Relaxed structures from a DFT study of the Sb vacancy at the intrinsic stacking fault on (111) in AlSb (F-43m)

They can include metastable forms, forms that only their symmetry keeps from distorting, and reference structures, such as a clean host or a free molecule. Many lattices were held, and may come from another functional. Learned potentials proposed many of the starting structures, and made any amorphous part.

A periodic cell with the fault and a point defect at one site (96 Al and 95 Sb atoms, charge +1), relaxed in r2SCAN:
191
Lattice="13.1117 -7.5701 0 0 15.1401 0 0 0 28.5801" pbc="T T T"
Sb 6.558 -3.787 2.662
Sb 10.925 -3.784 2.661
Sb -0.001 -0.001 2.66
Sb 4.372 -0.001 2.661
Sb 8.741 -0.001 2.654
Sb 2.186 3.786 2.661
Sb 6.553 3.783 2.662
Sb 10.924 3.782 2.661
Sb -0.001 7.572 2.662
Sb 4.37 7.569 2.654
Sb 8.738 7.569 2.661
Sb 2.186 11.352 2.661
Al 2.186 -1.263 3.542
Al 6.559 -1.263 3.547
Al 10.925 -1.259 3.547
Al 0 2.524 3.542
Al 8.738 2.52 3.547
Al 2.186 6.311 3.547
Al 6.552 6.307 3.547
Al 10.925 6.307 3.542
Al 4.373 10.09 3.547
Al 8.743 -5.049 3.551
Al 4.368 2.521 3.551
Al -0.001 10.096 3.551
Sb 8.738 -5.045 6.236
Sb 2.19 -1.265 6.227
Sb 6.562 -1.264 6.228
Sb 10.925 -1.255 6.228
Sb 0 2.529 6.227
Sb 4.373 2.525 6.236
Sb 8.735 2.519 6.228
Sb 2.186 6.315 6.228
Sb 6.548 6.306 6.228
Sb 10.92 6.305 6.227
Sb -0.001 10.09 6.236
Sb 4.375 10.088 6.228
Al 10.929 -6.311 7.099
Al 4.38 -2.529 7.109
Al 8.748 -2.521 7.126
Al 2.182 1.259 7.098
Al 6.554 1.254 7.126
Al 10.92 1.266 7.126
Al 4.363 5.049 7.126
Al 8.731 5.041 7.109
Al -0.001 5.057 7.109
Al 2.19 8.836 7.126
Al 6.557 8.824 7.126
Al 0 12.62 7.099
Sb 10.882 -6.283 9.807
Sb 4.386 -2.532 9.786
Sb 8.748 -2.521 9.805
Sb 2.228 1.286 9.807
Sb 6.554 1.255 9.806
Sb 10.921 1.267 9.806
Sb 4.363 5.049 9.806
Sb 8.725 5.038 9.786
Sb 0 5.064 9.786
Sb 2.19 8.837 9.805
Sb 6.557 8.824 9.805
Sb 0 12.566 9.807
Al 0 0 10.361
Al 6.568 -3.792 10.697
Al 10.943 -3.756 10.713
Al 4.387 -0.029 10.713
Al 8.741 0 10.711
Al 2.168 3.814 10.713
Al 6.543 3.778 10.698
Al 10.893 3.786 10.713
Al 8.724 7.541 10.713
Al -0.001 7.585 10.697
Al 4.37 7.57 10.711
Al 2.219 11.355 10.713
Sb 10.982 -3.87 13.392
Sb 6.569 -3.792 13.379
Sb 4.272 -0.005 13.392
Sb 8.743 -0.002 13.397
Sb 2.131 3.702 13.392
Sb 6.543 3.778 13.38
Sb 10.971 3.874 13.392
Sb 0 7.585 13.38
Sb 4.37 7.573 13.396
Sb 8.841 7.565 13.392
Sb 2.14 11.445 13.392
Al 11.145 -6.435 14.278
Al 8.775 -2.561 14.289
Al 4.38 -2.528 14.284
Al 1.972 1.139 14.28
Al 6.51 1.252 14.289
Al 10.942 1.308 14.289
Al 4.339 5.012 14.288
Al 8.732 5.042 14.284
Al 0 5.057 14.283
Al 6.603 8.823 14.289
Al 2.169 8.879 14.289
Al -0.001 12.866 14.28
Sb 10.963 -6.329 16.956
Sb 4.387 -2.532 16.964
Sb 8.754 -2.531 16.967
Sb 2.152 1.242 16.958
Sb 6.545 1.255 16.967
Sb 10.928 1.276 16.967
Sb 4.36 5.04 16.967
Sb 8.727 5.038 16.964
Sb 0.001 5.064 16.964
Sb 2.185 8.846 16.968
Sb 6.569 8.826 16.967
Sb 0.001 12.657 16.957
Al 6.57 -3.792 17.867
Al 10.945 -3.79 17.851
Al 0.001 0 17.944
Al 4.36 -0.012 17.851
Al 8.743 0 17.855
Al 2.17 3.781 17.851
Al 6.544 3.778 17.866
Al 10.922 3.802 17.851
Al 0.001 7.585 17.867
Al 4.372 7.571 17.855
Al 8.755 7.558 17.851
Al 2.191 11.372 17.852
Sb 6.559 -3.786 20.536
Sb 10.931 -3.793 20.527
Sb 4.364 0.001 20.527
Sb 8.742 -0.001 20.529
Sb 2.183 3.778 20.527
Sb 6.555 3.784 20.536
Sb 10.932 3.791 20.527
Sb 0.001 7.572 20.537
Sb 4.371 7.57 20.529
Sb 8.75 7.571 20.527
Sb 2.181 11.361 20.528
Sb 0.001 -0.001 20.596
Al 8.745 -5.048 21.426
Al 2.194 -1.266 21.446
Al 6.554 -1.26 21.42
Al 10.927 -1.266 21.42
Al 0.001 2.532 21.446
Al 4.369 2.522 21.426
Al 8.745 2.524 21.42
Al 2.187 6.305 21.42
Al 6.559 6.31 21.42
Al 10.919 6.303 21.446
Al 0.001 10.096 21.426
Al 4.368 10.095 21.42
Sb 8.743 -5.048 24.101
Sb 2.189 -1.265 24.118
Sb 6.555 -1.262 24.097
Sb 10.927 -1.264 24.097
Sb 0 2.527 24.117
Sb 4.37 2.522 24.101
Sb 8.743 2.523 24.097
Sb 2.186 6.306 24.097
Sb 6.558 6.308 24.097
Sb 10.923 6.305 24.117
Sb 0 10.094 24.101
Sb 4.369 10.093 24.097
Al 10.925 -6.308 24.999
Al 4.376 -2.527 25
Al 8.741 -2.524 24.989
Al 2.187 1.262 25
Al 6.557 1.261 24.989
Al 10.927 1.26 24.989
Al 4.372 5.047 24.989
Al 8.737 5.043 25
Al 0.001 5.051 25
Al 2.186 8.83 24.989
Al 6.555 8.831 24.989
Al 0 12.614 25
Sb 10.925 -6.309 27.675
Sb 4.373 -2.526 27.676
Sb 8.741 -2.524 27.667
Sb 2.186 1.261 27.676
Sb 6.556 1.261 27.667
Sb 10.926 1.26 27.667
Sb 0 5.049 27.676
Sb 4.371 5.046 27.667
Sb 8.738 5.044 27.676
Sb 2.185 8.831 27.667
Sb 6.555 8.831 27.667
Sb 0 12.615 27.676
Al 6.559 -3.788 28.562
Al 10.925 -3.784 28.561
Al 0 -0.001 28.561
Al 4.373 -0.001 28.561
Al 8.741 -0.001 28.555
Al 2.186 3.786 28.561
Al 6.553 3.782 28.562
Al 10.925 3.782 28.561
Al 0 7.573 28.562
Al 4.371 7.569 28.556
Al 8.739 7.569 28.561
Al 2.186 11.352 28.561

A periodic cell with the fault and a point defect at one site (96 Al and 95 Sb atoms, charge +1), relaxed in r2SCAN:
191
Lattice="13.1117 -7.5701 0 0 15.1401 0 0 0 28.5801" pbc="T T T"
Sb 6.559 -3.785 2.664
Sb 10.925 -3.784 2.652
Sb 0 0 2.658
Sb 4.371 0 2.659
Sb 8.743 -0.002 2.664
Sb 2.185 3.785 2.659
Sb 6.557 3.786 2.653
Sb 10.924 3.785 2.664
Sb 0.001 7.573 2.664
Sb 4.37 7.572 2.664
Sb 8.74 7.568 2.664
Sb 2.186 11.353 2.652
Al 13.11 -5.045 3.548
Al 4.373 2.524 3.549
Al 2.186 13.876 3.548
Al 8.746 -5.049 3.555
Al 6.555 -1.261 3.553
Al 10.93 -1.264 3.555
Al 8.737 2.521 3.555
Al 2.186 6.307 3.553
Al 6.553 6.306 3.555
Al 10.928 6.309 3.553
Al 0.001 10.098 3.555
Al 4.371 10.098 3.555
Sb 8.751 -5.051 6.236
Sb 2.186 -1.262 6.229
Sb 6.556 -1.261 6.231
Sb 10.935 -1.265 6.235
Sb 0 2.524 6.229
Sb 4.372 2.524 6.23
Sb 8.735 2.519 6.235
Sb 2.186 6.308 6.231
Sb 6.549 6.305 6.235
Sb 10.928 6.31 6.231
Sb 0.001 10.104 6.236
Sb 4.372 10.103 6.236
Al 10.938 -6.313 7.135
Al 4.372 -2.512 7.134
Al 8.744 -2.523 7.113
Al 2.187 1.262 7.111
Al 6.548 1.257 7.133
Al 10.928 1.263 7.113
Al 0.01 5.042 7.134
Al 4.362 5.042 7.133
Al 8.741 5.047 7.113
Al 2.187 8.834 7.113
Al 6.557 8.832 7.113
Al 0.001 12.629 7.135
Sb 10.947 -6.315 9.822
Sb 4.37 -2.503 9.82
Sb 8.741 -2.521 9.789
Sb 2.188 1.263 9.796
Sb 6.54 1.256 9.819
Sb 10.929 1.263 9.79
Sb 0.017 5.036 9.82
Sb 4.357 5.037 9.819
Sb 8.745 5.049 9.789
Sb 2.187 8.831 9.789
Sb 6.558 8.833 9.79
Sb 0.004 12.638 9.822
Al 6.556 -3.783 10.684
Al 10.924 -3.782 10.683
Al 4.344 0.018 10.75
Al 8.742 0.002 10.683
Al 2.188 3.753 10.75
Al 6.561 3.788 10.682
Al 10.929 3.787 10.684
Al 0.002 7.569 10.684
Al 4.372 7.57 10.683
Al 8.744 7.572 10.684
Al 2.187 11.352 10.683
Al 0.033 0.02 10.754
Sb 6.557 -3.782 13.373
Sb 10.923 -3.781 13.369
Sb 8.743 0.001 13.372
Sb 6.563 3.789 13.368
Sb 10.928 3.788 13.373
Sb 0.003 7.57 13.373
Sb 4.372 7.572 13.372
Sb 8.744 7.571 13.373
Sb 2.187 11.351 13.37
Sb 0.068 0.039 13.485
Sb 4.316 0.036 13.477
Sb 2.189 3.721 13.477
Al 10.929 -6.305 14.255
Al 4.369 -2.523 14.258
Al 8.741 -2.521 14.267
Al 6.56 1.267 14.256
Al 10.929 1.263 14.267
Al -0.001 5.045 14.257
Al 4.376 5.048 14.256
Al 8.744 5.049 14.267
Al 2.187 8.831 14.267
Al 6.558 8.834 14.267
Al 0.004 12.618 14.255
Al 2.197 1.27 14.671
Sb 10.941 -6.278 16.94
Sb 13.107 -2.564 16.941
Sb 6.531 1.289 16.94
Sb 4.382 5.012 16.94
Sb 0.033 12.615 16.94
Sb 4.333 12.633 16.941
Sb 8.731 -2.518 16.956
Sb 10.927 1.256 16.956
Sb 8.751 5.053 16.956
Sb 2.185 8.821 16.956
Sb 6.551 8.835 16.956
Al 4.335 0.028 17.787
Al 2.192 3.738 17.787
Al 13.09 7.558 17.821
Al 6.544 -3.768 17.864
Al 10.911 -3.772 17.876
Al 8.724 0 17.865
Al 6.573 3.795 17.874
Al 10.931 3.792 17.865
Al 0.009 7.552 17.864
Al 4.361 7.555 17.864
Al 8.749 7.571 17.865
Al 2.189 11.336 17.877
Sb 10.917 -3.781 20.542
Sb 0.037 0.021 20.491
Sb 4.326 0.025 20.47
Sb 8.734 0.008 20.531
Sb 13.106 -0.011 20.531
Sb 2.185 3.734 20.469
Sb 6.561 3.788 20.541
Sb 10.934 3.782 20.532
Sb 4.374 7.56 20.531
Sb 8.743 7.578 20.532
Sb 2.184 11.345 20.542
Sb 6.544 11.355 20.531
Al 8.734 -5.041 21.434
Al 13.105 -5.04 21.424
Al 6.537 -1.252 21.386
Al 10.917 -1.26 21.435
Al 4.375 2.526 21.423
Al 8.744 2.528 21.435
Al 2.184 6.286 21.386
Al 6.561 6.309 21.435
Al 10.935 6.313 21.393
Al 0.001 10.084 21.435
Al 4.368 10.084 21.435
Al 2.188 13.869 21.424
Sb 8.735 -5.044 24.105
Sb 2.185 -1.26 24.096
Sb 6.537 -1.252 24.07
Sb 10.921 -1.26 24.105
Sb 0.001 2.522 24.096
Sb 4.368 2.522 24.095
Sb 8.744 2.525 24.105
Sb 2.184 6.287 24.07
Sb 6.559 6.31 24.105
Sb 10.941 6.316 24.075
Sb -0.001 10.087 24.105
Sb 4.369 10.087 24.105
Al 10.926 -6.307 24.991
Al 8.726 -2.516 24.982
Al 13.109 -2.525 24.991
Al 2.185 1.261 24.995
Al 6.554 1.263 24.991
Al 10.925 1.261 25.004
Al 4.371 5.045 24.991
Al 8.752 5.053 24.985
Al 2.185 8.815 24.982
Al 6.555 8.831 25.004
Al 0.001 12.615 24.991
Al 4.368 12.615 24.991
Sb 10.926 -6.309 27.666
Sb 4.371 -2.524 27.667
Sb 8.733 -2.519 27.66
Sb 2.185 1.261 27.669
Sb 6.555 1.26 27.666
Sb 10.926 1.261 27.677
Sb 0 5.047 27.667
Sb 4.369 5.047 27.666
Sb 8.747 5.05 27.662
Sb 2.185 8.822 27.66
Sb 6.555 8.831 27.677
Sb -0.001 12.616 27.666
Al 6.555 -3.785 28.567
Al 10.922 -3.783 28.553
Al 0 0 28.562
Al 4.37 0 28.562
Al 8.739 -0.001 28.566
Al 2.185 3.785 28.562
Al 6.559 3.787 28.554
Al 10.927 3.786 28.566
Al 0 7.569 28.567
Al 4.37 7.569 28.566
Al 8.742 7.57 28.566
Al 2.185 11.35 28.553

A periodic cell with the fault and a point defect at one site (96 Al and 95 Sb atoms, charge +1), relaxed in r2SCAN:
191
Lattice="13.1117 -7.5701 0 0 15.1401 0 0 0 28.5801" pbc="T T T"
Sb 10.922 -3.783 2.667
Sb 4.376 -0.003 2.654
Sb 8.747 -0.002 2.662
Sb 13.11 0.007 2.662
Sb 2.185 3.792 2.654
Sb 6.56 3.788 2.668
Sb 10.921 3.781 2.662
Sb 4.371 7.576 2.662
Sb 8.735 7.568 2.662
Sb 13.105 7.567 2.654
Sb 2.185 11.351 2.667
Sb 6.56 11.351 2.662
Al 2.185 -1.257 3.524
Al 6.563 -1.266 3.543
Al 0.004 2.521 3.524
Al 4.367 2.521 3.524
Al 2.185 6.317 3.543
Al 10.919 6.304 3.543
Al 10.933 -1.259 3.56
Al 8.74 2.517 3.561
Al 13.106 2.528 3.56
Al 6.549 6.311 3.561
Al 4.376 10.098 3.56
Al 8.742 10.087 3.56
Sb 13.069 -5.022 6.231
Sb 6.564 -1.266 6.22
Sb 10.931 -1.261 6.242
Sb 4.412 2.547 6.231
Sb 8.739 2.519 6.242
Sb 13.108 2.527 6.242
Sb 2.185 6.318 6.221
Sb 6.551 6.309 6.242
Sb 10.918 6.304 6.22
Sb 4.373 10.097 6.242
Sb 8.742 10.089 6.242
Sb 2.185 13.83 6.231
Al 2.184 1.262 6.778
Al 4.397 -2.524 7.14
Al 8.745 -2.526 7.124
Al 6.569 1.239 7.14
Al 10.926 1.262 7.139
Al 8.737 5.045 7.124
Al 13.085 5.046 7.14
Al 0.012 5.07 7.14
Al 4.358 5.07 7.141
Al 2.185 8.837 7.124
Al 6.555 8.832 7.139
Al 10.912 8.81 7.14
Sb 11.03 -6.307 9.809
Sb 8.728 -2.516 9.794
Sb 4.318 -2.434 9.809
Sb 6.454 1.264 9.809
Sb 10.928 1.26 9.813
Sb 0.052 4.955 9.809
Sb 4.318 4.955 9.81
Sb 8.754 5.054 9.794
Sb 2.185 8.817 9.794
Sb 6.554 8.833 9.813
Sb 0.053 12.708 9.809
Al 10.92 -3.781 10.688
Al 6.524 -3.747 10.703
Al 8.694 0.009 10.703
Al 0.225 0.132 10.698
Al 4.152 0.127 10.701
Al 2.184 3.522 10.698
Al 6.563 3.79 10.689
Al 10.959 3.822 10.702
Al 0.017 7.523 10.703
Al 4.354 7.524 10.703
Al 8.789 7.58 10.703
Al 2.184 11.348 10.689
Sb 6.545 -3.777 13.381
Sb 10.913 -3.778 13.371
Sb 0.036 0.021 13.372
Sb 4.335 0.021 13.375
Sb 8.73 0.005 13.381
Sb 2.185 3.744 13.373
Sb 6.569 3.793 13.372
Sb 10.937 3.793 13.38
Sb 0.002 7.557 13.381
Sb 4.369 7.557 13.381
Sb 8.753 7.575 13.38
Sb 2.185 11.34 13.371
Al 10.937 -6.297 14.269
Al 8.731 -2.518 14.285
Al 13.107 -2.539 14.269
Al 6.545 1.274 14.27
Al 10.927 1.262 14.275
Al 4.375 5.031 14.269
Al 8.751 5.052 14.285
Al 2.185 8.821 14.285
Al 6.556 8.832 14.275
Al 0.015 12.621 14.269
Al 4.354 12.62 14.27
Al 2.184 1.262 14.368
Sb 10.933 -6.31 16.956
Sb 4.369 -2.517 16.957
Sb 8.742 -2.524 16.967
Sb 2.186 1.262 17.029
Sb 6.55 1.26 16.957
Sb 10.927 1.262 16.96
Sb 0.005 5.042 16.957
Sb 4.366 5.042 16.957
Sb 8.741 5.047 16.967
Sb 2.186 8.833 16.967
Sb 6.556 8.832 16.96
Sb 0.002 12.624 16.956
Al 6.554 -3.784 17.855
Al 10.931 -3.787 17.856
Al 4.38 -0.005 17.88
Al 8.74 0.002 17.855
Al 2.186 3.795 17.88
Al 6.553 3.783 17.857
Al 10.929 3.787 17.855
Al 0 7.568 17.855
Al 4.371 7.568 17.855
Al 8.744 7.572 17.855
Al 13.104 7.566 17.879
Al 2.186 11.36 17.856
Sb 6.554 -3.784 20.531
Sb 10.927 -3.785 20.531
Sb 4.375 -0.002 20.55
Sb 8.74 0.001 20.531
Sb 2.185 3.79 20.55
Sb 6.556 3.785 20.531
Sb 10.928 3.786 20.531
Sb 0 7.569 20.531
Sb 4.371 7.569 20.531
Sb 8.742 7.571 20.531
Sb 13.107 7.568 20.549
Sb 2.185 11.356 20.531
Al 8.741 -5.046 21.422
Al 13.11 -5.045 21.43
Al 6.561 -1.264 21.432
Al 10.926 -1.261 21.422
Al 4.373 2.525 21.43
Al 8.742 2.524 21.422
Al 2.185 6.314 21.432
Al 6.557 6.309 21.422
Al 10.922 6.306 21.432
Al 0 10.093 21.422
Al 4.37 10.093 21.422
Al 2.185 13.876 21.43
Sb 8.741 -5.046 24.1
Sb 13.11 -5.046 24.107
Sb 6.559 -1.263 24.109
Sb 10.926 -1.262 24.1
Sb 4.372 2.524 24.107
Sb 8.741 2.524 24.1
Sb 2.185 6.312 24.109
Sb 6.556 6.309 24.1
Sb 10.923 6.307 24.109
Sb 0 10.093 24.1
Sb 4.37 10.093 24.1
Sb 2.185 13.877 24.107
Al 10.924 -6.308 24.993
Al 4.372 -2.525 24.993
Al 8.744 -2.525 24.996
Al 2.185 1.262 24.99
Al 6.558 1.262 24.993
Al 10.926 1.262 24.989
Al -0.001 5.049 24.993
Al 4.372 5.049 24.993
Al 8.738 5.045 24.995
Al 2.185 8.835 24.996
Al 6.556 8.832 24.989
Al -0.001 12.615 24.993
Sb 8.743 -2.524 27.675
Sb 13.11 -2.52 27.673
Sb 2.185 1.262 27.669
Sb 6.559 1.262 27.673
Sb 10.926 1.262 27.668
Sb 4.372 5.05 27.673
Sb 8.739 5.046 27.675
Sb 13.11 5.044 27.673
Sb 2.185 8.834 27.675
Sb 6.556 8.832 27.668
Sb 10.923 8.832 27.673
Sb 4.372 12.614 27.673
Al 6.558 -3.788 28.562
Al 10.928 -3.786 28.563
Al -0.001 0 28.551
Al 4.371 0 28.551
Al 8.745 -0.001 28.561
Al 2.185 3.786 28.551
Al 6.554 3.784 28.563
Al 10.924 3.782 28.561
Al -0.001 7.574 28.562
Al 4.372 7.574 28.562
Al 8.737 7.569 28.561
Al 2.185 11.358 28.563

A periodic cell with the fault and a point defect at one site (96 Al and 95 Sb atoms, charge +1), relaxed in r2SCAN:
191
Lattice="13.1117 -7.5701 0 0 15.1401 0 0 0 28.5801" pbc="T T T"
Al 0.005 15.129 0.129
Sb 10.933 -3.828 2.647
Sb 2.183 3.745 2.646
Sb 10.962 3.817 2.647
Sb 8.797 7.582 2.65
Sb 2.147 11.398 2.649
Sb 6.548 -3.779 2.653
Sb 4.308 0.01 2.651
Sb 8.736 0 2.66
Sb 6.564 3.791 2.653
Sb 0 7.562 2.653
Sb 4.373 7.577 2.66
Al 0.004 2.474 3.532
Al 11.026 6.355 3.507
Al 2.05 13.95 3.489
Al 6.524 -1.258 3.556
Al 10.934 -1.278 3.559
Al 4.383 2.525 3.558
Al 8.754 2.544 3.557
Al 2.178 6.295 3.558
Al 6.582 6.313 3.557
Al 0.002 10.084 3.556
Al 4.354 10.121 3.557
Al 8.73 10.097 3.559
Sb 8.735 -5.042 6.229
Sb 6.548 -1.252 6.224
Sb 10.921 -1.267 6.226
Sb 2.141 -1.236 6.172
Sb 0 2.483 6.2
Sb 4.374 2.528 6.228
Sb 8.75 2.526 6.224
Sb 2.19 6.303 6.226
Sb 6.561 6.319 6.224
Sb 10.967 6.332 6.185
Sb 0 10.092 6.227
Sb 4.36 10.098 6.224
Al 4.351 -2.51 7.082
Al 8.732 -2.521 7.123
Al 2.194 1.263 7.125
Al 6.559 1.27 7.123
Al 10.93 1.26 7.123
Al 0 5.04 7.092
Al 4.378 5.048 7.123
Al 8.755 5.057 7.086
Al 2.181 8.83 7.124
Al 6.551 8.841 7.123
Al 10.917 8.836 7.126
Al 0.002 12.613 7.125
Sb 10.927 -6.308 9.795
Sb 4.353 -2.512 9.765
Sb 8.736 -2.52 9.793
Sb 2.184 1.262 9.794
Sb 6.558 1.266 9.793
Sb 10.927 1.26 9.794
Sb -0.001 5.032 9.772
Sb 4.374 5.05 9.793
Sb 8.756 5.057 9.768
Sb 2.184 8.83 9.794
Sb 6.552 8.836 9.793
Sb 0 12.62 9.794
Al 6.543 -3.776 10.679
Al 10.923 -3.784 10.69
Al 0 0.001 10.696
Al 4.371 0.003 10.69
Al 8.741 0.002 10.696
Al 2.187 3.786 10.69
Al 6.567 3.793 10.68
Al 10.927 3.786 10.69
Al 0 7.561 10.682
Al 4.37 7.572 10.696
Al 8.739 7.573 10.69
Al 2.184 11.356 10.69
Sb 6.55 -3.781 13.368
Sb 10.927 -3.784 13.376
Sb -0.001 0.001 13.38
Sb 4.37 -0.001 13.376
Sb 8.741 0.001 13.38
Sb 2.184 3.786 13.376
Sb 6.56 3.788 13.369
Sb 10.925 3.786 13.376
Sb -0.001 7.566 13.37
Sb 4.37 7.571 13.38
Sb 8.74 7.57 13.376
Sb 2.186 11.356 13.376
Al 10.925 -6.307 14.278
Al 4.37 -2.523 14.284
Al 8.738 -2.525 14.275
Al 2.186 1.263 14.278
Al 6.555 1.265 14.275
Al 10.928 1.261 14.276
Al -0.001 5.047 14.283
Al 4.372 5.045 14.275
Al 8.741 5.047 14.283
Al 2.182 8.831 14.276
Al 6.555 8.835 14.275
Al -0.001 12.616 14.278
Sb 10.927 -6.308 16.966
Sb 4.374 -2.524 16.973
Sb 8.741 -2.525 16.964
Sb 2.186 1.262 16.966
Sb 6.555 1.263 16.964
Sb 10.928 1.263 16.964
Sb 0 5.049 16.972
Sb 4.371 5.045 16.964
Sb 8.739 5.046 16.972
Sb 2.184 8.833 16.964
Sb 6.558 8.833 16.964
Sb 0 12.617 16.966
Al 6.561 -3.787 17.866
Al 10.927 -3.785 17.862
Al 0.001 0 17.859
Al 4.371 0.001 17.862
Al 8.742 0 17.854
Al 2.186 3.785 17.862
Al 6.552 3.783 17.865
Al 10.928 3.785 17.862
Al 0.001 7.575 17.865
Al 4.371 7.57 17.854
Al 8.742 7.571 17.862
Al 2.185 11.355 17.862
Sb 6.565 -3.79 20.546
Sb 10.928 -3.785 20.541
Sb 0 0 20.537
Sb 4.371 -0.001 20.541
Sb 8.741 0 20.532
Sb 2.185 3.785 20.541
Sb 6.548 3.78 20.545
Sb 10.926 3.785 20.541
Sb 0 7.579 20.545
Sb 4.371 7.57 20.532
Sb 8.742 7.569 20.541
Sb 2.186 11.355 20.541
Al 8.752 -5.053 21.444
Al 2.185 -1.261 21.428
Al 6.559 -1.264 21.425
Al 10.927 -1.259 21.424
Al 0 2.521 21.428
Al 4.362 2.517 21.443
Al 8.739 2.522 21.424
Al 2.186 6.311 21.424
Al 6.554 6.307 21.424
Al 10.928 6.309 21.428
Al 0.001 10.104 21.442
Al 4.374 10.092 21.425
Sb 8.759 -5.058 24.133
Sb 2.188 -1.264 24.113
Sb 6.56 -1.265 24.104
Sb 10.927 -1.258 24.103
Sb 0.001 2.524 24.113
Sb 4.355 2.513 24.132
Sb 8.737 2.52 24.103
Sb 2.186 6.312 24.103
Sb 6.553 6.305 24.103
Sb 10.925 6.306 24.113
Sb 0.001 10.11 24.13
Sb 4.376 10.091 24.104
Al 10.953 -6.324 25.023
Al 4.377 -2.527 24.992
Al 8.746 -2.524 24.994
Al 2.161 1.246 25.021
Al 6.554 1.256 24.995
Al 10.924 1.264 24.994
Al 4.367 5.046 24.994
Al 8.736 5.043 24.99
Al 0.001 5.052 24.989
Al 2.189 8.834 24.994
Al 6.559 8.827 24.995
Al 0.001 12.643 25.018
Sb 4.372 -2.525 27.669
Sb 8.741 -2.524 27.673
Sb 2.163 1.246 27.732
Sb 6.557 1.26 27.673
Sb 10.925 1.258 27.672
Sb 0 5.049 27.667
Sb 4.372 5.047 27.673
Sb 8.739 5.045 27.668
Sb 2.187 8.829 27.672
Sb 6.556 8.83 27.673
Sb 10.953 8.814 27.735
Sb 0.001 12.635 27.727
Al 6.556 -3.786 28.557
Al 10.929 -3.781 28.553
Al 4.377 -0.003 28.559
Al 8.741 -0.002 28.565
Al 2.185 3.79 28.552
Al 6.556 3.783 28.557
Al 10.921 3.78 28.555
Al 0.001 7.571 28.557
Al 4.372 7.569 28.565
Al 8.738 7.566 28.557
Al 2.192 11.349 28.558
